Relaxed structures from a DFT study of O at the coincidence interface of Ru(0001) with Ti-terminated TiN(111)

They can include metastable forms and reference structures, such as a clean host or a free molecule. Learned potentials proposed many of the starting structures, and made any amorphous part.

A periodic cell (N39ORu96Ti52), relaxed in r2SCAN with the first 42 atoms held:
188
Lattice="10.8172 0 0 -5.4086 9.368 0 5.4086 -3.1227 22.3658" pbc="T T T"
N 11.245 -1.65 18.346
N 12.058 1.209 18.323
N 4.123 1.935 18.346
N 9.988 3.342 18.346
N 8.332 -2.351 18.398
N 14.12 -0.964 18.357
N 6.186 -0.238 18.398
N 9.146 0.509 18.357
N 7.038 2.648 18.37
N 2.091 4.081 18.357
N 4.997 4.837 18.37
N 7.913 5.509 18.37
N 0.021 6.216 18.398
Ti 4.906 -1.505 19.528
Ti 7.875 -0.608 19.528
Ti 10.822 0.037 19.503
Ti 2.873 0.724 19.503
Ti 5.772 1.468 19.542
Ti 11.661 2.865 19.503
Ti 6.649 4.332 19.535
Ti 9.567 5.004 19.542
Ti 1.758 5.74 19.528
Ti 4.608 6.523 19.542
Ti 12.869 -2.195 19.551
Ti 8.705 2.208 19.551
Ti 3.782 3.613 19.551
Ru 5.323 3.512 21.736
Ru 8.022 3.593 21.736
Ru 6.603 5.89 21.736
Ru 10.685 -1.152 21.754
Ru 13.416 -1.059 21.762
Ru 3.972 1.2 21.754
Ru 6.758 1.179 21.762
Ru 9.415 1.167 21.762
Ru 12.058 1.209 21.77
Ru 2.526 3.518 21.762
Ru 10.7 3.578 21.754
Ru 3.865 5.813 21.762
Ru 9.325 6.002 21.762
Ru 8.022 -1.197 21.864
Ru 5.342 -1.083 21.864
Ru 1.175 5.907 21.864
Ru 5.283 0.406 1.526
Ru 7.979 0.435 1.527
Ru 3.956 2.759 1.544
Ru 6.642 2.762 1.516
Ru 9.36 2.779 1.546
Ru -0.078 5.104 1.526
Ru 2.617 5.129 1.525
Ru 5.302 5.122 1.517
Ru 8.015 5.102 1.518
Ru -1.453 7.425 1.526
Ru 1.244 7.452 1.498
Ru 3.938 7.48 1.526
Ru 6.641 7.451 1.544
Ru 2.594 0.399 1.578
Ru 10.686 0.444 1.58
Ru 1.27 2.78 1.579
Ru 3.962 -0.376 3.638
Ru 6.65 -0.363 3.637
Ru 9.335 -0.353 3.64
Ru 5.31 1.974 3.638
Ru 8.001 1.988 3.637
Ru -1.45 4.336 3.638
Ru 1.261 4.344 3.646
Ru 3.956 4.329 3.633
Ru 6.655 4.324 3.63
Ru -2.806 6.661 3.631
Ru -0.094 6.667 3.638
Ru 2.595 6.676 3.637
Ru 5.291 6.669 3.634
Ru 1.239 -0.364 3.66
Ru -0.108 2.001 3.662
Ru 2.612 1.984 3.661
Ru 2.615 0.416 5.771
Ru 5.314 0.42 5.81
Ru 8.005 0.433 5.81
Ru 10.698 0.43 5.771
Ru 1.258 2.775 5.783
Ru 3.976 2.76 5.802
Ru 6.663 2.769 5.808
Ru 9.355 2.784 5.803
Ru -0.102 5.113 5.808
Ru 2.611 5.106 5.809
Ru 5.309 5.087 5.795
Ru 8 5.099 5.792
Ru -1.453 7.444 5.795
Ru 3.943 7.449 5.793
Ru 6.65 7.432 5.782
Ru 1.249 7.45 5.81
Ru 12.052 -0.336 7.828
Ru 3.954 -0.369 7.902
Ru 6.671 -0.352 7.94
Ru 9.359 -0.348 7.899
Ru 2.625 1.963 7.865
Ru 5.333 1.973 7.93
Ru 8.03 2.002 7.929
Ru 10.719 2.012 7.868
Ru 1.26 4.327 7.908
Ru 3.961 4.296 7.915
Ru 9.355 4.352 7.921
Ru 5.265 6.625 7.873
Ru 8.029 6.644 7.874
Ru -0.113 6.674 7.927
Ru 2.597 6.652 7.928
Ru 6.661 4.321 7.95
Ru 6.595 7.481 9.809
Ru 10.711 0.526 9.938
Ru 2.551 0.377 9.953
Ru 1.315 2.751 9.962
Ru 3.859 7.434 9.99
Ru 5.299 0.344 10.068
Ru 8.053 0.428 10.083
Ru 3.982 2.657 10.065
Ru 6.706 2.761 10.093
Ru 9.442 2.853 10.068
Ru 5.268 5.042 10.079
Ru -0.043 5.138 10.065
Ru 2.604 5.089 10.084
Ru 7.975 5.146 10.087
Ru 1.249 7.445 10.052
Ru -1.494 7.454 10.067
O 5.872 7.638 11.632
Ti 5.015 -1.424 12.329
Ti 7.877 -0.74 12.336
Ti 10.814 -0.015 12.341
Ti 2.979 0.803 12.312
Ti 5.833 1.494 12.281
Ti 8.679 2.156 12.297
Ti 0.716 2.931 12.307
Ti 3.722 3.648 12.299
Ti 6.638 4.343 12.313
Ti 9.518 5.05 12.287
Ti 1.626 5.795 12.338
Ti 4.522 6.412 12.289
Ti 7.597 7.202 12.29
N 2.451 2.448 13.446
N 9.543 -1.204 13.504
N 12.523 -0.441 13.482
N 4.586 0.263 13.48
N 7.454 0.953 13.492
N 10.358 1.688 13.471
N 5.377 3.152 13.469
N 8.296 3.834 13.472
N 0.384 4.584 13.489
N 3.287 5.303 13.517
N 6.255 5.995 13.515
N -1.636 6.724 13.512
N 1.234 7.455 13.518
Ti 11.229 -1.679 14.707
Ti 3.333 -0.948 14.681
Ti 6.218 -0.231 14.684
Ti 9.129 0.501 14.684
Ti 12.055 1.229 14.661
Ti 4.144 1.94 14.676
Ti 7.04 2.645 14.68
Ti 9.964 3.362 14.679
Ti 2.063 4.098 14.674
Ti 4.968 4.816 14.697
Ti 7.917 5.52 14.695
Ti -0.008 6.251 14.689
Ti 2.888 6.983 14.703
N 12.901 -2.156 15.917
N 4.987 -1.435 15.944
N 7.889 -0.709 15.939
N 10.809 0.012 15.908
N 2.903 0.734 15.905
N 5.803 1.454 15.927
N 8.713 2.169 15.921
N 11.631 2.892 15.912
N 3.729 3.617 15.921
N 6.645 4.332 15.921
N 9.562 5.047 15.935
N 1.656 5.774 15.946
N 4.572 6.5 15.93
Ti 6.647 -1.912 17.202
Ti 9.562 -1.185 17.174
Ti 12.483 -0.469 17.157
Ti 4.562 0.248 17.171
Ti 7.468 0.97 17.164
Ti 10.389 1.678 17.158
Ti 2.482 2.421 17.156
Ti 5.385 3.139 17.163
Ti 8.312 3.832 17.16
Ti 0.409 4.568 17.17
Ti 3.33 5.304 17.166
Ti 6.248 6.023 17.162
Ti 9.147 6.725 17.166

A periodic cell (N39ORu96Ti52), relaxed in r2SCAN with the first 42 atoms held:
188
Lattice="10.8172 0 0 -5.4086 9.368 0 5.4086 -3.1227 22.3658" pbc="T T T"
N 11.245 -1.65 18.346
N 12.058 1.209 18.323
N 4.123 1.935 18.346
N 9.988 3.342 18.346
N 8.332 -2.351 18.398
N 14.12 -0.964 18.357
N 6.186 -0.238 18.398
N 9.146 0.509 18.357
N 7.038 2.648 18.37
N 2.091 4.081 18.357
N 4.997 4.837 18.37
N 7.913 5.509 18.37
N 0.021 6.216 18.398
Ti 4.906 -1.505 19.528
Ti 7.875 -0.608 19.528
Ti 10.822 0.037 19.503
Ti 2.873 0.724 19.503
Ti 5.772 1.468 19.542
Ti 11.661 2.865 19.503
Ti 6.649 4.332 19.535
Ti 9.567 5.004 19.542
Ti 1.758 5.74 19.528
Ti 4.608 6.523 19.542
Ti 12.869 -2.195 19.551
Ti 8.705 2.208 19.551
Ti 3.782 3.613 19.551
Ru 5.323 3.512 21.736
Ru 8.022 3.593 21.736
Ru 6.603 5.89 21.736
Ru 10.685 -1.152 21.754
Ru 13.416 -1.059 21.762
Ru 3.972 1.2 21.754
Ru 6.758 1.179 21.762
Ru 9.415 1.167 21.762
Ru 12.058 1.209 21.77
Ru 2.526 3.518 21.762
Ru 10.7 3.578 21.754
Ru 3.865 5.813 21.762
Ru 9.325 6.002 21.762
Ru 8.022 -1.197 21.864
Ru 5.342 -1.083 21.864
Ru 1.175 5.907 21.864
Ru 5.3 0.403 1.527
Ru 7.995 0.433 1.527
Ru 3.971 2.758 1.543
Ru 6.657 2.762 1.516
Ru 9.375 2.779 1.546
Ru -0.063 5.103 1.525
Ru 2.631 5.127 1.524
Ru 5.317 5.12 1.517
Ru 8.029 5.101 1.517
Ru -1.437 7.423 1.525
Ru 1.259 7.45 1.499
Ru 6.657 7.449 1.544
Ru 3.953 7.478 1.528
Ru 2.61 0.397 1.579
Ru 10.702 0.442 1.582
Ru 1.285 2.779 1.581
Ru 3.992 -0.379 3.639
Ru 6.684 -0.367 3.638
Ru 9.367 -0.355 3.645
Ru 5.339 1.971 3.635
Ru 8.031 1.986 3.639
Ru -1.424 4.333 3.64
Ru 1.29 4.343 3.645
Ru 3.986 4.328 3.636
Ru 6.684 4.322 3.631
Ru -2.781 6.654 3.632
Ru -0.064 6.662 3.639
Ru 2.625 6.672 3.638
Ru 5.321 6.662 3.635
Ru 1.268 -0.368 3.657
Ru -0.082 1.995 3.661
Ru 2.643 1.98 3.658
Ru 2.659 0.409 5.77
Ru 5.369 0.417 5.802
Ru 8.057 0.43 5.816
Ru 10.746 0.428 5.776
Ru 1.297 2.772 5.774
Ru 4.023 2.758 5.799
Ru 6.708 2.764 5.807
Ru 9.402 2.778 5.806
Ru -0.056 5.105 5.811
Ru 2.656 5.102 5.81
Ru 5.352 5.091 5.808
Ru 8.046 5.097 5.807
Ru -1.412 7.426 5.782
Ru 1.297 7.444 5.811
Ru 3.99 7.448 5.797
Ru 6.692 7.421 5.78
Ru 12.108 -0.382 7.831
Ru 2.69 1.98 7.85
Ru 4.046 -0.386 7.861
Ru 6.741 -0.359 7.937
Ru 9.431 -0.351 7.912
Ru 5.392 1.964 7.923
Ru 8.087 1.996 7.934
Ru 10.776 2.002 7.884
Ru 1.318 4.321 7.904
Ru 4.021 4.29 7.923
Ru 6.712 4.311 7.946
Ru 9.415 4.337 7.93
Ru 5.341 6.635 7.906
Ru -0.047 6.662 7.919
Ru 2.663 6.652 7.926
Ru 8.046 6.651 7.903
Ru 2.749 0.427 9.829
Ru 10.787 0.482 9.933
Ru 1.396 2.753 9.978
Ru -1.399 7.418 10.042
Ru 1.325 7.42 10.049
Ru 6.673 7.359 9.956
Ru 5.381 0.329 10.07
Ru 8.149 0.44 10.087
Ru 4.048 2.641 10.068
Ru 6.762 2.754 10.083
Ru 9.512 2.818 10.071
Ru 0.027 5.127 10.059
Ru 2.672 5.089 10.063
Ru 5.344 5.07 10.084
Ru 8.04 5.132 10.093
Ru 3.954 7.48 10.058
O 12.334 -0.407 11.246
Ti 4.985 -1.408 12.33
Ti 7.847 -0.726 12.322
Ti 2.869 0.765 12.317
Ti 5.799 1.49 12.279
Ti 8.661 2.161 12.295
Ti 0.694 2.929 12.317
Ti 3.693 3.646 12.284
Ti 6.618 4.346 12.292
Ti 9.496 5.062 12.28
Ti 1.612 5.794 12.327
Ti 4.559 6.449 12.298
Ti 7.501 7.26 12.342
Ti 10.748 -0.054 12.398
N 9.514 -1.216 13.507
N 4.533 0.278 13.47
N 7.426 0.958 13.485
N 10.335 1.664 13.465
N 2.436 2.438 13.451
N 5.36 3.159 13.458
N 8.278 3.841 13.464
N 0.368 4.588 13.482
N 3.285 5.317 13.487
N 6.239 6.025 13.468
N -1.672 6.734 13.491
N 1.212 7.455 13.505
N 12.455 -0.467 13.625
Ti 11.196 -1.684 14.71
Ti 3.311 -0.951 14.696
Ti 6.196 -0.23 14.682
Ti 9.1 0.492 14.69
Ti 12.029 1.226 14.68
Ti 4.124 1.946 14.668
Ti 7.024 2.65 14.676
Ti 9.947 3.37 14.676
Ti 2.049 4.101 14.667
Ti 4.961 4.827 14.677
Ti 7.889 5.532 14.674
Ti -0.023 6.25 14.678
Ti 2.877 6.983 14.682
N 12.886 -2.161 15.926
N 4.972 -1.435 15.94
N 7.87 -0.71 15.939
N 10.786 0.011 15.921
N 2.894 0.74 15.915
N 5.79 1.457 15.922
N 8.7 2.169 15.917
N 11.623 2.898 15.911
N 3.721 3.625 15.913
N 6.634 4.334 15.919
N 9.549 5.047 15.926
N 1.642 5.776 15.937
N 4.557 6.497 15.933
Ti 6.639 -1.911 17.199
Ti 9.551 -1.186 17.179
Ti 12.477 -0.47 17.163
Ti 4.558 0.251 17.173
Ti 7.458 0.973 17.166
Ti 10.379 1.683 17.164
Ti 2.478 2.423 17.16
Ti 5.379 3.14 17.16
Ti 8.306 3.833 17.157
Ti 0.407 4.567 17.17
Ti 3.325 5.305 17.164
Ti 6.244 6.017 17.166
Ti 9.146 6.719 17.172

A periodic cell (N39ORu95Ti52), relaxed in r2SCAN with the first 42 atoms held:
187
Lattice="10.8172 0 0 -5.4086 9.368 0 5.4086 -3.1227 22.3658" pbc="T T T"
N 11.245 -1.65 18.346
N 12.058 1.209 18.323
N 4.123 1.935 18.346
N 9.988 3.342 18.346
N 8.332 -2.351 18.398
N 14.12 -0.964 18.357
N 6.186 -0.238 18.398
N 9.146 0.509 18.357
N 7.038 2.648 18.37
N 2.091 4.081 18.357
N 4.997 4.837 18.37
N 7.913 5.509 18.37
N 0.021 6.216 18.398
Ti 4.906 -1.505 19.528
Ti 7.875 -0.608 19.528
Ti 10.822 0.037 19.503
Ti 2.873 0.724 19.503
Ti 5.772 1.468 19.542
Ti 11.661 2.865 19.503
Ti 6.649 4.332 19.535
Ti 9.567 5.004 19.542
Ti 1.758 5.74 19.528
Ti 4.608 6.523 19.542
Ti 12.869 -2.195 19.551
Ti 8.705 2.208 19.551
Ti 3.782 3.613 19.551
Ru 5.323 3.512 21.736
Ru 8.022 3.593 21.736
Ru 6.603 5.89 21.736
Ru 10.685 -1.152 21.754
Ru 13.416 -1.059 21.762
Ru 3.972 1.2 21.754
Ru 6.758 1.179 21.762
Ru 9.415 1.167 21.762
Ru 12.058 1.209 21.77
Ru 2.526 3.518 21.762
Ru 10.7 3.578 21.754
Ru 3.865 5.813 21.762
Ru 9.325 6.002 21.762
Ru 8.022 -1.197 21.864
Ru 5.342 -1.083 21.864
Ru 1.175 5.907 21.864
Ru 5.286 0.403 1.535
Ru 7.983 0.432 1.533
Ru 6.647 2.76 1.524
Ru -0.076 5.102 1.534
Ru 2.62 5.127 1.533
Ru 5.304 5.121 1.524
Ru 8.016 5.1 1.524
Ru -1.452 7.423 1.532
Ru 1.246 7.449 1.506
Ru 3.943 7.479 1.533
Ru 2.595 0.396 1.586
Ru 10.691 0.44 1.598
Ru 1.272 2.776 1.585
Ru 3.957 2.757 1.555
Ru 9.363 2.775 1.552
Ru 6.643 7.449 1.55
Ru 6.658 -0.366 3.647
Ru 5.315 1.972 3.65
Ru -1.449 4.329 3.645
Ru 6.661 4.322 3.647
Ru -2.806 6.656 3.645
Ru -0.091 6.663 3.644
Ru 2.603 6.674 3.646
Ru 1.244 -0.371 3.672
Ru 3.967 -0.381 3.654
Ru 9.345 -0.358 3.657
Ru -0.103 1.995 3.675
Ru 2.615 1.977 3.681
Ru 8.009 1.983 3.665
Ru 1.266 4.339 3.656
Ru 3.963 4.326 3.65
Ru 5.298 6.664 3.661
Ru 2.611 0.401 5.795
Ru 5.33 0.418 5.813
Ru 8.026 0.421 5.83
Ru 10.715 0.423 5.801
Ru 1.256 2.761 5.803
Ru 3.982 2.751 5.818
Ru 6.672 2.761 5.827
Ru 9.373 2.772 5.827
Ru -0.1 5.107 5.81
Ru 2.625 5.104 5.813
Ru 5.317 5.093 5.823
Ru 8.012 5.098 5.82
Ru -1.452 7.431 5.812
Ru 1.258 7.444 5.819
Ru 6.655 7.431 5.814
Ru 3.954 7.452 5.822
Ru 3.982 -0.38 7.906
Ru 6.688 -0.367 7.94
Ru 12.031 -0.374 7.886
Ru 9.428 -0.34 7.948
Ru 2.626 1.945 7.888
Ru 5.341 1.965 7.939
Ru 10.712 1.954 7.933
Ru 1.274 4.332 7.899
Ru 3.973 4.282 7.929
Ru 9.364 4.342 7.932
Ru 2.608 6.647 7.934
Ru 5.289 6.64 7.944
Ru -0.1 6.663 7.93
Ru 7.997 6.661 7.925
Ru 8.051 1.989 7.963
Ru 6.669 4.313 7.957
Ru 2.635 0.297 9.935
Ru 1.295 2.834 9.923
Ru 5.344 0.332 10.07
Ru 8.087 0.425 10.08
Ru 3.986 2.642 10.088
Ru 6.712 2.754 10.108
Ru 9.424 2.853 10.094
Ru 5.29 5.04 10.094
Ru -0.008 5.119 10.066
Ru 2.617 5.077 10.056
Ru 7.986 5.14 10.094
Ru -1.47 7.445 10.053
Ru 1.254 7.429 10.055
Ru 6.555 7.438 10.054
Ru 3.907 7.471 10.066
O 1.207 1.189 11.274
Ti 10.785 -0.064 12.087
Ti 5.006 -1.418 12.328
Ti 7.892 -0.729 12.317
Ti 2.949 0.811 12.307
Ti 5.82 1.494 12.29
Ti 8.663 2.153 12.299
Ti 0.708 2.918 12.296
Ti 3.727 3.665 12.299
Ti 6.64 4.339 12.301
Ti 9.512 5.058 12.282
Ti 1.632 5.799 12.327
Ti 4.59 6.467 12.269
Ti 7.513 7.215 12.288
N 12.47 -0.458 13.419
N 10.352 1.657 13.435
N 9.564 -1.197 13.451
N 4.576 0.264 13.481
N 7.448 0.949 13.487
N 2.449 2.453 13.454
N 5.379 3.159 13.47
N 8.292 3.844 13.469
N 0.383 4.589 13.482
N 3.303 5.327 13.483
N 6.251 6.026 13.457
N -1.651 6.738 13.482
N 1.233 7.459 13.504
Ti 11.214 -1.661 14.645
Ti 12.029 1.202 14.644
Ti 3.325 -0.951 14.669
Ti 6.212 -0.231 14.681
Ti 9.136 0.488 14.654
Ti 4.147 1.938 14.679
Ti 7.042 2.649 14.683
Ti 9.958 3.389 14.676
Ti 2.06 4.105 14.674
Ti 4.974 4.838 14.677
Ti 7.903 5.539 14.673
Ti -0.008 6.249 14.678
Ti 2.899 6.986 14.676
N 12.889 -2.149 15.901
N 4.977 -1.432 15.932
N 7.892 -0.708 15.929
N 10.803 0.008 15.89
N 2.894 0.733 15.896
N 5.803 1.454 15.925
N 8.717 2.164 15.906
N 11.631 2.891 15.898
N 3.729 3.626 15.909
N 6.644 4.338 15.916
N 9.557 5.049 15.925
N 1.655 5.78 15.933
N 4.572 6.507 15.917
Ti 12.481 -0.47 17.147
Ti 10.387 1.681 17.147
Ti 6.647 -1.911 17.194
Ti 9.564 -1.184 17.157
Ti 4.558 0.249 17.168
Ti 7.468 0.971 17.161
Ti 2.479 2.419 17.152
Ti 5.381 3.141 17.157
Ti 8.312 3.833 17.156
Ti 0.412 4.568 17.167
Ti 3.328 5.305 17.161
Ti 6.247 6.027 17.154
Ti 9.147 6.721 17.159

A slab (N39ORu96Ti52, net moment 6.8 μB), relaxed in r2SCAN with the first 42 atoms held:
188
Lattice="10.8172 0 0 -5.4086 9.368 0 0 0 33.02" pbc="T T F"
N 9.146 0.509 12.517
N 1.241 1.209 12.483
N 4.123 1.935 12.506
N 7.038 2.648 12.53
N -0.829 3.342 12.506
N 2.091 4.081 12.517
N 4.997 4.837 12.53
N -2.904 5.509 12.53
N 5.836 7.718 12.506
N -2.106 8.404 12.517
N 0.021 6.216 12.559
N 2.923 7.017 12.559
N 0.777 9.129 12.559
Ti 0.005 0.037 13.664
Ti 2.873 0.724 13.664
Ti 5.772 1.468 13.702
Ti 8.705 2.208 13.712
Ti 0.844 2.865 13.664
Ti 3.782 3.613 13.712
Ti 6.649 4.331 13.696
Ti -1.25 5.003 13.702
Ti 1.758 5.74 13.688
Ti 4.608 6.523 13.702
Ti -3.357 7.173 13.712
Ti -0.503 7.863 13.688
Ti 2.466 8.76 13.688
Ru 1.241 1.209 15.93
Ru 3.972 1.2 15.915
Ru 6.758 1.179 15.923
Ru 9.415 1.167 15.922
Ru 2.525 3.518 15.922
Ru 5.323 3.512 15.897
Ru -0.117 3.578 15.915
Ru 8.022 3.593 15.897
Ru 3.865 5.813 15.923
Ru 6.602 5.89 15.897
Ru -1.492 6.002 15.923
Ru 5.276 8.216 15.915
Ru -2.811 8.309 15.922
Ru 1.175 5.907 16.024
Ru 2.613 8.171 16.024
Ru -0.067 8.285 16.024
O 1.241 1.208 5.378
Ti 0.042 0.054 6.427
Ti 2.84 0.749 6.428
Ti 0.839 2.825 6.428
Ti 5.792 1.447 6.513
Ti 8.707 2.174 6.523
Ti 3.751 3.628 6.523
Ti 6.649 4.332 6.499
Ti -1.242 5.032 6.513
Ti 1.653 5.75 6.513
Ti 4.579 6.516 6.513
Ti -3.329 7.192 6.523
Ti -0.442 7.949 6.513
Ti 2.51 8.664 6.513
N 4.573 0.246 7.622
N 7.474 0.966 7.625
N -0.426 1.689 7.614
N 2.49 2.413 7.614
N 5.402 3.131 7.628
N 8.313 3.852 7.628
N 0.407 4.576 7.621
N 3.322 5.3 7.624
N 6.233 6.012 7.628
N -1.665 6.728 7.625
N 1.241 7.454 7.607
N 4.15 8.172 7.622
N -3.75 8.893 7.614
Ti 9.145 0.478 8.827
Ti 1.241 1.209 8.818
Ti 4.156 1.915 8.83
Ti 7.06 2.647 8.833
Ti -0.828 3.381 8.83
Ti 2.065 4.097 8.827
Ti 4.986 4.818 8.833
Ti -2.915 5.529 8.833
Ti -0.006 6.261 8.836
Ti 2.897 6.971 8.836
Ti 5.803 7.699 8.83
Ti -2.078 8.419 8.827
Ti 0.832 9.13 8.836
N 10.81 0.007 10.068
N 2.906 0.728 10.068
N 5.811 1.449 10.081
N 8.726 2.165 10.074
N 0.824 2.891 10.068
N 3.735 3.616 10.074
N 6.649 4.332 10.081
N -1.252 5.047 10.081
N 1.66 5.776 10.09
N 4.572 6.499 10.081
N -3.33 7.213 10.074
N -0.422 7.93 10.09
N 2.484 8.656 10.09
Ti 4.562 0.241 11.332
Ti 7.468 0.972 11.332
Ti -0.429 1.681 11.319
Ti 2.484 2.418 11.319
Ti 5.385 3.138 11.325
Ti 8.314 3.833 11.325
Ti 0.418 4.569 11.332
Ti 3.331 5.302 11.332
Ti 6.248 6.023 11.325
Ti -1.668 6.72 11.332
Ti 4.15 8.184 11.332
Ti -3.742 8.895 11.319
Ti 1.241 7.454 11.359
Ru -0.113 2.002 18.044
Ru 2.601 1.983 18.045
Ru 6.647 4.332 18.031
Ru -4.181 9.011 18.045
Ru 5.324 1.983 18.056
Ru 8.02 2.008 18.056
Ru 1.228 4.332 18.074
Ru 3.948 4.305 18.056
Ru -1.474 4.36 18.056
Ru 2.587 6.647 18.111
Ru -2.844 6.682 18.056
Ru -0.136 6.691 18.111
Ru 5.274 6.652 18.056
Ru -1.461 9.025 18.073
Ru 1.264 9.026 18.11
Ru 3.949 9.007 18.073
Ru 1.238 1.209 20.157
Ru 3.947 1.216 20.17
Ru 6.659 1.222 20.176
Ru 9.357 1.213 20.168
Ru 2.592 3.543 20.168
Ru 5.301 3.547 20.167
Ru -0.122 3.551 20.17
Ru 7.999 3.558 20.167
Ru -1.484 5.896 20.176
Ru 1.23 5.887 20.196
Ru 3.949 5.875 20.176
Ru 6.641 5.889 20.166
Ru -2.825 8.238 20.168
Ru -0.115 8.245 20.196
Ru 2.6 8.231 20.196
Ru 5.299 8.228 20.169
Ru -0.113 1.991 22.329
Ru 2.588 1.988 22.329
Ru 5.294 1.99 22.333
Ru 8.002 1.992 22.333
Ru -1.468 4.334 22.333
Ru 1.236 4.329 22.33
Ru 3.94 4.328 22.333
Ru 6.645 4.333 22.322
Ru -2.824 6.678 22.333
Ru -0.118 6.674 22.333
Ru 2.59 6.672 22.333
Ru 5.292 6.674 22.333
Ru -4.174 9.019 22.329
Ru -1.471 9.019 22.33
Ru 1.238 9.019 22.333
Ru 3.945 9.018 22.331
Ru 1.236 1.21 24.471
Ru 3.94 1.21 24.47
Ru 6.645 1.211 24.468
Ru 9.35 1.209 24.469
Ru -0.116 3.55 24.47
Ru 2.588 3.551 24.469
Ru 5.294 3.552 24.468
Ru 7.996 3.552 24.468
Ru -1.47 5.893 24.468
Ru 1.236 5.892 24.472
Ru 3.942 5.893 24.468
Ru 6.645 5.892 24.468
Ru -2.82 8.237 24.469
Ru -0.117 8.236 24.472
Ru 2.59 8.236 24.472
Ru 5.294 8.236 24.47
Ru -0.116 1.99 26.514
Ru 2.59 1.992 26.514
Ru 5.295 1.993 26.515
Ru 7.998 1.992 26.515
Ru -1.47 4.332 26.515
Ru 1.236 4.333 26.513
Ru 3.943 4.332 26.515
Ru 6.646 4.333 26.514
Ru -2.82 6.674 26.515
Ru -0.116 6.676 26.513
Ru 2.588 6.673 26.513
Ru 5.296 6.673 26.515
Ru -4.17 9.015 26.514
Ru -1.467 9.017 26.514
Ru 1.24 9.016 26.513
Ru 3.942 9.016 26.513
